Relaxed structures from a DFT study of a Ga dangling bond (backed by two As and one O) near the interface of Al2O3 on Ga-terminated GaAs(001)

They can include metastable forms and reference structures, such as a clean host or a free molecule. Learned potentials proposed many of the starting structures, and made any amorphous part.

A reaction's end (Al56As48Ga56H2O95), relaxed in r2SCAN:
257
Lattice="11.3358 0 0 0 11.3358 0 -0.0466 0.1965 31.2178" pbc="T T T"
Ga 8.664 8.696 0.168
Ga 2.573 8.819 0.241
Ga 8.163 2.742 0.272
O 1.731 4.085 0.259
Ga 5.792 5.503 0.335
Ga 0.13 11.253 0.321
Ga 5.267 0.469 0.5
Ga 2.862 2.903 0.993
As 9.817 4.289 1.389
As 1.26 7.149 1.478
As 7.064 7.264 1.493
As 4.102 10.052 1.711
As 9.895 10.056 1.745
As 1.336 1.33 1.921
As 6.965 1.455 1.883
As 4.368 4.44 1.964
Ga 8.461 5.735 2.922
Ga 11.22 2.962 2.998
Ga 2.692 5.841 3.044
Ga 5.609 8.602 3.01
Ga 11.295 8.53 3.056
Ga 8.449 0.038 3.204
Ga 5.701 2.962 3.337
Ga 2.784 11.342 3.302
As 9.85 7.119 4.449
As 9.847 1.557 4.512
As 1.328 4.344 4.455
As 4.162 7.223 4.468
As 6.999 9.952 4.538
As 4.203 1.502 4.617
As 7.137 4.427 4.572
As 1.322 9.918 4.587
Ga 11.259 0.092 5.916
Ga 2.738 2.942 5.942
Ga 11.268 5.743 5.91
Ga 5.591 5.795 5.894
Ga 8.443 8.527 5.915
Ga 5.625 0.071 5.99
Ga 8.476 2.946 5.981
Ga 2.784 8.572 5.982
As 4.195 4.358 7.323
As 9.852 9.99 7.319
As 1.339 1.494 7.354
As 7.043 1.516 7.369
As 9.883 4.345 7.384
As 1.35 7.15 7.359
As 7.003 7.162 7.359
As 4.19 10 7.387
Ga 2.764 0.083 8.787
Ga 8.461 0.073 8.754
Ga 5.596 2.93 8.766
Ga 11.27 2.904 8.787
Ga 8.42 5.736 8.775
Ga 2.79 5.757 8.761
Ga 5.61 8.588 8.793
Ga 11.276 8.597 8.766
As 1.378 4.328 10.144
As 4.195 1.497 10.184
As 9.855 1.473 10.204
As 7.011 4.325 10.216
As 4.177 7.186 10.206
As 9.828 7.181 10.161
As 1.357 9.999 10.222
As 7.047 10.01 10.171
Ga 11.282 5.755 11.512
Ga 5.635 0.072 11.589
Ga 11.286 0.091 11.649
Ga 2.76 2.915 11.571
Ga 8.403 2.852 11.627
Ga 5.603 5.784 11.618
Ga 8.434 8.596 11.608
Ga 2.773 8.588 11.674
As 9.909 4.301 12.899
As 1.387 1.528 13.043
As 4.153 4.343 12.963
As 1.287 7.131 13.015
As 7 7.229 13.046
As 4.263 10.015 13.049
As 9.87 9.972 13.046
As 6.984 1.445 13.095
Ga 8.502 5.726 14.24
Ga 2.892 0.16 14.429
Ga 5.514 2.952 14.415
Ga 11.279 2.973 14.426
Ga 2.709 5.688 14.393
Ga 11.292 8.588 14.5
Ga 8.426 11.304 14.492
Ga 5.598 8.6 14.6
As 7.008 4.439 15.585
As 9.88 1.476 15.787
As 9.826 7.037 15.821
As 3.83 7.314 15.803
As 1.566 9.986 15.772
As 4.123 1.645 15.981
As 1.345 4.316 15.953
As 7.096 9.942 16.105
H 4.485 6.24 16.704
Ga 8.242 2.88 16.858
Ga 0.218 0.202 16.973
Ga 5.817 0.4 17.216
Ga 0.156 5.99 17.321
Ga 8.183 7.964 17.357
Ga 2.388 2.725 17.593
Ga 5.79 5.286 17.632
Ga 2.606 8.638 17.711
O 7.003 1.779 17.875
O 0.889 7.697 17.91
O 6.664 7.106 17.97
O 1.288 1.246 18.187
O 8.71 3.7 18.435
O 11.167 10.417 18.431
O 4.302 8.4 18.623
O 4.792 11.239 18.687
Al 11.082 8.71 18.816
O 11.256 5.096 18.924
O 9.422 7.995 18.871
O 2.825 3.901 18.984
O 2.325 10 19.22
Al 7.561 2.432 19.487
Al 5.821 7.624 19.524
Al 1.115 11.305 19.557
Al 10.035 3.878 19.666
Al 4.039 9.761 19.778
Al 5.216 0.803 20.101
O 6.424 3.781 20.103
Al 4.377 4.057 20.067
Al 1.387 4.763 20.122
O 4.918 6.072 20.235
O 6.928 0.763 20.311
O 9.151 2.305 20.291
O 0.347 3.179 20.345
O 1.88 6.615 20.28
O 7.341 6.91 20.427
O 6.073 9.314 20.419
Al 8.879 7.692 20.591
O -0.019 8.61 20.592
O 4.357 2.245 20.686
Al 7.261 5.2 20.84
O 10.903 11.289 20.778
O 9.065 4.909 20.866
O 1.863 0.895 21.001
Al 3.461 6.716 21.04
O 8.738 9.374 21.12
O 3.832 8.464 21.157
Al 7.333 10.509 21.197
O 4.292 11.029 21.18
O 3.074 4.659 21.265
Al 9.745 1.136 21.355
Al 0.575 7.084 21.412
Al 10.406 9.811 21.597
Al 0.905 2.221 21.668
O 0.326 5.299 21.663
Al 3.396 1.193 21.82
O 9.894 7.137 22.055
O 8.57 0.255 22.227
Al 5.017 9.288 22.247
Al 10.008 5.261 22.4
O 6.772 5.215 22.547
O 10.775 1.857 22.621
O 2.169 2.749 22.821
O 6.471 10.337 22.836
O 3.539 6.564 22.911
Al 2.973 4.494 23.026
O 1.051 7.693 23.023
O 6.033 7.881 23.03
O 6.677 2.114 23.265
O 9.029 3.856 23.322
Al 5.388 6.193 23.32
O 10.751 9.699 23.331
O 3.988 0.854 23.461
Al 7.239 3.797 23.52
O 4.625 4.382 23.61
O 3.723 9.413 23.606
Al 7.66 0.352 23.756
Al 10.649 7.622 23.833
Al 2.645 7.927 23.802
Al 9.849 2.457 24.009
O 10.642 5.827 24.035
Al 7.137 8.863 24.085
O 1.492 0.695 24.285
Al 5.337 1.622 24.277
Al 0.379 10.676 24.479
Al 3.078 10.901 24.463
Al 1.545 2.579 24.617
O 2.03 4.449 24.562
O 8.245 10.193 24.567
O 8.772 7.811 24.683
O 8.763 1.397 24.845
O 11.163 3.086 24.969
O 1.76 9.693 25.023
O 5.294 6.29 25.076
O 6.421 0.501 25.213
O 6.81 4.211 25.165
Al 4.999 4.459 25.4
Al 10.87 4.805 25.409
O 4.674 2.652 25.515
O 2.325 7.187 25.477
Al 9.477 9.388 25.509
O 11.016 8.174 25.578
O 6.11 8.959 25.621
O 10.605 10.783 25.831
O 3.985 11.398 25.945
Al 2.245 5.465 26.023
Al 1.331 8.466 26.24
O 9.388 5.129 26.337
Al 5.85 7.337 26.341
Al 7.793 1.153 26.424
O 2.031 2.31 26.381
Al 5.647 10.526 26.376
Al 8.959 7.098 26.505
Al 3.706 1.735 26.61
Al 7.599 4.57 26.719
O 3.757 4.867 26.651
O 0.626 5.236 26.746
O 7.335 6.505 26.818
O 7.924 2.784 27.047
O 8.869 8.911 27.1
O 4.612 7.233 27.589
Al 10.54 11.091 27.56
O 6.681 11.493 27.617
O 9.076 0.686 27.809
Al 0.865 2.302 27.779
O 6.053 4.526 27.81
O 2.088 9.016 27.762
O 4.829 9.838 27.853
O 0.704 0.556 28.024
O 10.676 3.163 27.996
O 9.944 6.917 27.999
Al 10.402 5.176 28.106
O 4.354 1.681 28.225
Al 4.513 5.537 28.268
Al 9.015 2.655 28.437
Al 3.746 8.536 28.397
O 11.008 9.699 28.512
O 8.632 4.515 28.759
Al 9.654 8.548 28.769
Al 4.831 11.314 28.778
Al 1.425 10.353 28.923
O 1.862 2.839 29.128
O 3.041 5.378 29.129
Al 7.693 11.455 29.224
Al 6.955 4.862 29.301
O 3.024 11.292 29.297
Al 3.139 1.72 29.542
O 0.103 5.348 29.587
O 5.69 6.041 29.739
O 8.425 9.84 29.717
Al 1.716 4.576 29.802
O 8.285 1.847 29.885
O 3.516 8.479 30.076
O 6.01 11.449 30.091
H 10.776 0.955 30.401
O 9.783 7.723 30.474
O 1.173 10.14 30.708
O 6.901 4.221 30.933
O 3.942 1.971 31.065
Ga 10.858 6.259 31.145

A reaction's end (Al56As48Ga56H2O95), relaxed in r2SCAN:
257
Lattice="11.3358 0 0 0 11.3358 0 -0.0466 0.1965 31.2178" pbc="T T T"
Ga 8.664 8.697 0.167
Ga 2.572 8.82 0.24
Ga 8.161 2.744 0.269
O 1.73 4.086 0.26
Ga 5.792 5.505 0.33
Ga 0.126 11.254 0.315
Ga 5.268 0.47 0.499
Ga 2.862 2.904 0.993
As 9.815 4.29 1.389
As 1.259 7.151 1.479
As 7.063 7.265 1.492
As 4.101 10.053 1.711
As 9.893 10.057 1.744
As 1.334 1.331 1.917
As 6.964 1.459 1.883
As 4.368 4.443 1.961
Ga 8.459 5.738 2.922
Ga 11.22 2.963 2.996
Ga 2.693 5.843 3.044
Ga 5.608 8.604 3.01
Ga 11.295 8.532 3.057
Ga 8.449 0.041 3.204
Ga 5.7 2.966 3.337
Ga 2.781 11.345 3.301
As 9.846 1.56 4.513
As 1.328 4.346 4.455
As 9.849 7.122 4.45
As 4.162 7.225 4.47
As 6.998 9.955 4.538
As 4.201 1.506 4.617
As 7.135 4.432 4.574
As 1.321 9.921 4.589
Ga 11.259 0.096 5.919
Ga 2.737 2.944 5.944
Ga 11.269 5.747 5.91
Ga 5.591 5.8 5.901
Ga 8.443 8.532 5.916
Ga 5.623 0.075 5.989
Ga 8.475 2.95 5.981
Ga 2.783 8.575 5.983
As 4.19 4.364 7.327
As 9.851 9.994 7.322
As 1.338 1.498 7.358
As 7.041 1.522 7.369
As 9.883 4.349 7.384
As 1.349 7.154 7.361
As 7.007 7.167 7.367
As 4.189 10.003 7.388
Ga 2.764 0.084 8.789
Ga 8.46 0.08 8.755
Ga 5.594 2.936 8.765
Ga 11.268 2.91 8.789
Ga 8.429 5.743 8.782
Ga 2.785 5.762 8.768
Ga 5.609 8.594 8.796
Ga 11.276 8.6 8.77
As 4.193 1.503 10.183
As 9.855 1.478 10.207
As 1.368 4.334 10.154
As 7.012 4.331 10.213
As 4.176 7.191 10.208
As 9.839 7.186 10.176
As 1.356 10.002 10.225
As 7.047 10.02 10.174
Ga 11.294 5.767 11.544
Ga 5.635 0.086 11.591
Ga 2.751 2.914 11.57
Ga 8.404 2.863 11.626
Ga 5.606 5.788 11.617
Ga 8.435 8.604 11.609
Ga 11.284 0.093 11.652
Ga 2.773 8.59 11.678
As 9.894 4.314 12.917
As 1.376 1.534 13.049
As 4.146 4.344 12.951
As 1.324 7.126 13.048
As 6.984 7.253 13.042
As 4.255 10.035 13.041
As 6.99 1.456 13.099
As 9.873 9.975 13.052
Ga 8.486 5.76 14.237
Ga 2.883 0.163 14.432
Ga 5.487 2.946 14.399
Ga 11.274 2.984 14.435
Ga 2.773 5.7 14.443
Ga 11.305 8.588 14.497
Ga 8.43 11.314 14.496
Ga 5.544 8.607 14.596
As 6.991 4.442 15.57
As 9.868 1.492 15.797
As 9.831 7.042 15.819
As 1.58 9.971 15.775
As 4 7.185 15.895
As 4.118 1.646 15.986
As 1.354 4.315 15.953
As 7.083 9.953 16.087
Ga 8.22 2.896 16.884
Ga 0.221 0.194 16.97
Ga 5.62 5.813 17.042
Ga 5.81 0.399 17.221
Ga 0.16 5.98 17.318
Ga 8.207 8.017 17.343
Ga 2.377 2.724 17.601
Ga 2.647 8.581 17.677
O 6.989 1.784 17.881
O 6.666 7.152 17.949
O 0.902 7.683 17.899
H 5.033 4.745 18.037
O 1.286 1.24 18.186
O 8.703 3.7 18.449
O 11.163 10.412 18.424
O 4.314 8.398 18.64
O 4.784 11.233 18.688
Al 11.105 8.705 18.81
O 11.252 5.09 18.922
O 9.429 8.005 18.86
O 2.822 3.888 18.998
O 2.314 9.984 19.216
Al 7.542 2.436 19.496
Al 5.819 7.621 19.536
Al 1.116 11.295 19.554
Al 10.027 3.878 19.673
Al 4.016 9.753 19.785
Al 5.208 0.791 20.106
O 6.388 3.782 20.079
Al 4.386 4.05 20.078
Al 1.383 4.755 20.119
O 4.92 6.062 20.214
O 6.92 0.758 20.315
O 9.131 2.311 20.307
O 0.339 3.171 20.344
O 1.882 6.603 20.278
O 7.342 6.913 20.401
O 6.074 9.309 20.434
Al 8.882 7.69 20.581
O -0.017 8.602 20.588
O 4.352 2.235 20.691
Al 7.235 5.201 20.806
O 10.897 11.286 20.771
O 9.048 4.916 20.859
O 1.857 0.887 21.001
Al 3.466 6.698 21.036
O 8.739 9.369 21.114
O 3.831 8.45 21.161
Al 7.333 10.504 21.2
O 4.281 11.018 21.184
O 3.084 4.659 21.27
Al 9.739 1.132 21.353
Al 0.577 7.077 21.409
Al 10.406 9.806 21.591
Al 0.9 2.214 21.666
O 0.316 5.293 21.655
Al 3.389 1.188 21.824
O 9.891 7.137 22.05
O 8.568 0.248 22.227
Al 5.019 9.281 22.245
Al 9.996 5.262 22.393
O 6.76 5.21 22.524
O 10.771 1.849 22.621
O 2.168 2.744 22.816
O 6.47 10.333 22.841
O 3.545 6.554 22.911
Al 2.978 4.487 23.029
O 1.053 7.686 23.02
O 6.036 7.875 23.03
O 6.676 2.112 23.26
O 9.024 3.856 23.313
Al 5.39 6.189 23.322
O 10.753 9.694 23.325
O 3.987 0.852 23.463
Al 7.233 3.798 23.506
O 4.629 4.372 23.615
O 3.725 9.408 23.606
Al 7.659 0.349 23.756
Al 10.649 7.621 23.829
Al 2.649 7.92 23.795
Al 9.844 2.458 24.005
O 10.637 5.825 24.029
Al 7.137 8.862 24.085
O 1.491 0.693 24.283
Al 5.337 1.622 24.276
Al 0.378 10.674 24.476
Al 3.079 10.896 24.464
Al 1.542 2.575 24.615
O 2.03 4.444 24.56
O 8.245 10.192 24.568
O 8.772 7.81 24.682
O 8.762 1.396 24.842
O 11.16 3.086 24.964
O 1.759 9.693 25.022
O 5.296 6.286 25.077
O 6.421 0.5 25.213
O 6.815 4.213 25.156
Al 5.003 4.455 25.404
Al 10.87 4.806 25.403
O 4.681 2.649 25.521
O 2.326 7.185 25.473
Al 9.477 9.386 25.508
O 11.017 8.171 25.575
O 6.11 8.958 25.621
O 10.605 10.781 25.829
O 3.984 11.394 25.946
Al 2.246 5.463 26.02
Al 1.332 8.464 26.236
O 9.39 5.13 26.333
Al 5.851 7.335 26.341
Al 7.792 1.153 26.422
O 2.031 2.308 26.378
Al 5.647 10.524 26.376
Al 8.961 7.097 26.503
Al 3.705 1.731 26.61
O 3.755 4.864 26.65
Al 7.602 4.57 26.712
O 0.627 5.235 26.742
O 7.337 6.504 26.817
O 7.925 2.784 27.044
O 8.87 8.91 27.1
O 4.611 7.232 27.587
Al 10.541 11.091 27.558
O 6.682 11.493 27.616
O 9.077 0.687 27.807
Al 0.866 2.301 27.777
O 6.053 4.526 27.803
O 2.088 9.014 27.759
O 4.831 9.836 27.855
O 0.704 0.556 28.024
O 10.677 3.163 27.994
O 9.946 6.916 27.997
Al 10.404 5.175 28.103
O 4.352 1.68 28.226
Al 4.512 5.536 28.265
Al 9.016 2.655 28.435
Al 3.746 8.535 28.396
O 11.008 9.698 28.511
O 8.633 4.515 28.756
Al 9.656 8.547 28.767
Al 4.832 11.313 28.778
Al 1.425 10.351 28.921
O 1.86 2.837 29.128
O 3.042 5.375 29.129
Al 7.694 11.456 29.223
Al 6.956 4.862 29.294
O 3.024 11.29 29.298
Al 3.138 1.718 29.543
O 0.104 5.347 29.586
O 5.691 6.04 29.734
O 8.425 9.841 29.716
Al 1.716 4.574 29.802
O 8.284 1.849 29.883
O 3.514 8.477 30.075
O 6.011 11.449 30.092
H 10.765 0.955 30.399
O 9.783 7.724 30.473
O 1.172 10.14 30.706
O 6.901 4.223 30.928
O 3.942 1.971 31.065
Ga 10.858 6.259 31.143

A reaction's end (Al56As48Ga56H2O95), relaxed in r2SCAN:
257
Lattice="11.3358 0 0 0 11.3358 0 -0.0466 0.1965 31.2178" pbc="T T T"
Ga 8.669 8.688 0.164
Ga 2.599 8.819 0.246
Ga 8.167 2.748 0.296
O 1.737 4.091 0.254
Ga 5.789 5.518 0.343
Ga 0.139 11.248 0.309
Ga 5.273 0.478 0.512
Ga 2.861 2.903 0.987
As 9.814 4.304 1.392
As 1.258 7.162 1.478
As 7.056 7.279 1.496
As 4.096 10.069 1.721
As 9.884 10.066 1.733
As 1.322 1.34 1.91
As 6.953 1.471 1.9
As 4.354 4.451 1.958
Ga 8.444 5.748 2.917
Ga 11.205 2.97 2.988
Ga 2.673 5.844 3.034
Ga 11.276 8.54 3.045
Ga 5.595 8.614 3.006
Ga 8.434 0.042 3.196
Ga 5.676 2.976 3.338
Ga 2.759 11.354 3.298
As 1.299 4.358 4.446
As 9.822 7.138 4.441
As 4.132 7.237 4.45
As 9.819 1.571 4.496
As 6.973 9.968 4.531
As 4.168 1.52 4.612
As 7.105 4.449 4.566
As 1.288 9.934 4.577
Ga 11.217 0.106 5.899
Ga 2.695 2.955 5.931
Ga 5.546 5.813 5.879
Ga 11.229 5.755 5.892
Ga 8.406 8.541 5.904
Ga 5.585 0.082 5.973
Ga 8.437 2.956 5.957
Ga 2.743 8.577 5.958
As 1.284 1.511 7.337
As 6.995 1.536 7.346
As 4.135 4.388 7.306
As 1.301 7.169 7.337
As 6.951 7.183 7.342
As 9.802 10.013 7.305
As 9.832 4.36 7.359
As 4.137 10.008 7.359
Ga 2.702 0.084 8.747
Ga 8.4 0.093 8.735
Ga 5.537 2.957 8.723
Ga 8.365 5.752 8.742
Ga 11.223 8.614 8.738
Ga 11.203 2.917 8.763
Ga 2.714 5.771 8.751
Ga 5.542 8.598 8.771
As 4.121 1.523 10.113
As 1.278 4.352 10.132
As 9.77 7.199 10.122
As 6.97 10.033 10.139
As 9.782 1.501 10.189
As 6.948 4.348 10.179
As 4.103 7.199 10.189
As 1.289 10.018 10.197
Ga 5.553 0.125 11.523
Ga 2.664 2.904 11.502
Ga 11.18 5.777 11.518
Ga 8.359 8.602 11.548
Ga 11.205 0.104 11.619
Ga 8.329 2.893 11.604
Ga 5.528 5.783 11.585
Ga 2.69 8.6 11.65
As 4.059 4.305 12.886
As 9.773 4.356 12.939
As 1.276 1.573 13.01
As 1.212 7.137 13.002
As 6.916 7.255 12.987
As 9.76 9.992 12.989
As 4.172 10.089 12.964
As 6.899 1.485 13.051
Ga 2.657 5.654 14.329
Ga 8.352 5.796 14.292
Ga 2.777 0.179 14.358
Ga 5.345 2.901 14.373
Ga 11.192 3.03 14.423
Ga 11.139 8.575 14.431
Ga 8.335 11.349 14.435
Ga 5.529 8.692 14.471
As 6.896 4.316 15.581
As 4.069 7.109 15.575
As 1.391 10.021 15.646
As 9.791 1.504 15.748
As 9.68 7.087 15.845
As 4.008 1.602 15.976
As 1.271 4.36 15.952
As 7.04 9.984 16.024
H 6.141 5.003 16.737
Ga 8.129 2.792 16.921
Ga 0.112 0.225 16.952
Ga 2.548 8.324 17.004
Ga 5.681 0.307 17.199
Ga 0.013 6.031 17.302
Ga 8.23 8.195 17.48
Ga 2.311 2.723 17.553
O 0.901 7.666 17.788
O 6.853 1.713 17.918
Ga 4.888 6.452 17.873
O 1.227 1.267 18.134
O 6.604 7.64 18.211
O 3.805 8.31 18.352
O 10.997 10.555 18.42
O 8.592 3.666 18.452
O 4.659 10.98 18.647
O 9.618 8.171 18.804
Al 0.101 8.884 18.844
O 11.157 5.102 18.908
O 2.789 3.753 19.056
O 1.852 9.918 19.416
Al 7.449 2.347 19.536
Al 3.567 9.536 19.63
Al 0.961 11.444 19.572
Al 9.936 3.807 19.662
Al 1.282 4.725 20.01
Al 6.365 7.722 19.971
Al 5.204 0.44 20.08
Al 4.392 3.674 20.087
O 6.312 3.744 20.107
O 9.099 2.183 20.218
O 6.899 0.654 20.337
O 0.284 3.122 20.259
O 1.969 6.46 20.324
O 7.829 6.871 20.436
O 4.391 1.96 20.603
O 5.425 6.342 20.637
Al 9.308 7.769 20.558
O 11.268 8.478 20.634
O 6.248 9.346 20.624
O 10.909 11.29 20.827
O 9.052 4.718 20.949
Al 7.213 5.231 20.851
O 1.832 0.973 20.973
Al 3.652 6.577 20.997
O 3.855 8.375 21.009
O 8.864 9.363 21.242
O 4.156 10.824 21.164
O 3.491 4.651 21.253
Al 7.463 10.516 21.329
Al 9.765 1.157 21.382
Al 0.665 6.964 21.486
Al 0.926 2.318 21.665
O 0.402 5.157 21.675
Al 10.523 9.816 21.677
Al 3.383 1.049 21.784
O 10.054 7.024 22.108
Al 4.993 9.316 22.146
O 8.608 0.299 22.292
Al 10.038 5.169 22.429
O 10.803 1.92 22.611
O 6.903 5.227 22.604
O 2.226 2.808 22.778
O 3.594 6.517 22.896
O 6.477 10.393 22.91
Al 3.116 4.495 23.006
O 6.052 7.917 23.007
O 1.122 7.643 23.06
O 6.738 2.11 23.304
Al 5.481 6.198 23.276
O 4.046 0.816 23.416
O 9.08 3.832 23.43
O 10.869 9.732 23.38
O 3.719 9.377 23.543
Al 7.291 3.796 23.571
O 4.751 4.359 23.614
Al 7.705 0.371 23.823
Al 2.727 7.857 23.797
Al 10.72 7.522 23.891
Al 9.912 2.432 24.064
O 10.748 5.737 24.065
Al 7.099 8.935 24.06
O 1.57 0.714 24.256
Al 5.372 1.605 24.273
Al 0.466 10.698 24.537
Al 3.143 10.876 24.453
Al 1.638 2.599 24.61
O 2.165 4.434 24.562
O 8.299 10.165 24.559
O 8.902 7.769 24.702
O 8.828 1.379 24.909
O 11.249 3.051 25.002
O 5.348 6.301 25.046
O 1.843 9.739 25.103
O 6.854 4.197 25.216
O 6.476 0.515 25.259
Al 5.053 4.461 25.395
O 4.693 2.644 25.495
Al 10.918 4.755 25.462
O 2.41 7.181 25.488
Al 9.553 9.367 25.489
O 11.119 8.163 25.597
O 6.136 8.97 25.627
O 10.652 10.785 25.851
O 4.053 11.394 25.925
Al 2.316 5.452 26.027
Al 5.892 7.333 26.329
Al 1.419 8.463 26.256
O 2.085 2.298 26.387
O 9.44 5.106 26.382
Al 5.694 10.531 26.403
Al 7.836 1.161 26.475
Al 9.004 7.099 26.51
Al 3.754 1.723 26.61
O 3.834 4.872 26.667
Al 7.641 4.568 26.755
O 0.705 5.205 26.76
O 7.379 6.506 26.817
O 7.968 2.787 27.099
O 8.928 8.916 27.093
O 4.667 7.237 27.595
Al 10.574 11.086 27.578
O 6.72 11.493 27.654
Al 0.906 2.303 27.773
O 2.137 8.999 27.801
O 9.116 0.686 27.851
O 6.112 4.53 27.856
O 4.865 9.842 27.87
O 0.742 0.556 28.032
O 10.716 3.161 28.018
O 9.981 6.917 28.009
Al 10.426 5.175 28.135
O 4.395 1.672 28.228
Al 4.573 5.542 28.282
Al 3.8 8.529 28.423
Al 9.062 2.654 28.483
O 11.045 9.7 28.537
O 8.686 4.519 28.819
Al 9.69 8.549 28.77
Al 4.87 11.313 28.8
Al 1.462 10.353 28.931
O 1.902 2.848 29.122
O 3.104 5.378 29.152
Al 7.005 4.881 29.34
O 3.06 11.294 29.311
Al 7.727 11.456 29.253
Al 3.171 1.725 29.537
O 0.146 5.365 29.593
O 8.446 9.834 29.72
Al 1.757 4.585 29.797
O 5.742 6.073 29.755
O 8.314 1.847 29.923
O 3.576 8.475 30.107
O 6.039 11.449 30.121
H 10.791 0.94 30.381
O 9.796 7.719 30.479
O 1.204 10.143 30.716
O 6.905 4.229 30.963
O 3.956 1.979 31.07
Ga 10.879 6.26 31.147
